Relaxed surfaces of Zr3C2O4Lu2 (P-3m1)

Miller indices refer to the conventional cell with roughly a = 3.4 Å, c = 13.9 Å. A slab's termination, or an adsorbate's site, needn't be the most stable one. Unless it was free, the lattice is the bulk crystal's, which may come from another functional.

A (0001) slab (2 C, 2 Lu, 4 O and 3 Zr atoms), relaxed in r2SCAN:
11
Lattice="3.4091 0 0 -1.7045 2.9523 0 0 0 27.5615" pbc="T T F"
O 0 1.968 7.566
Lu 1.705 0.984 8.312
O 0 0 9.779
Zr 0 1.968 11.26
C 1.705 0.984 12.369
Zr 0 0 13.781
C 0 1.968 15.192
Zr 1.705 0.984 16.302
O 0 0 17.782
Lu 0 1.968 19.25
O 1.705 0.984 19.996
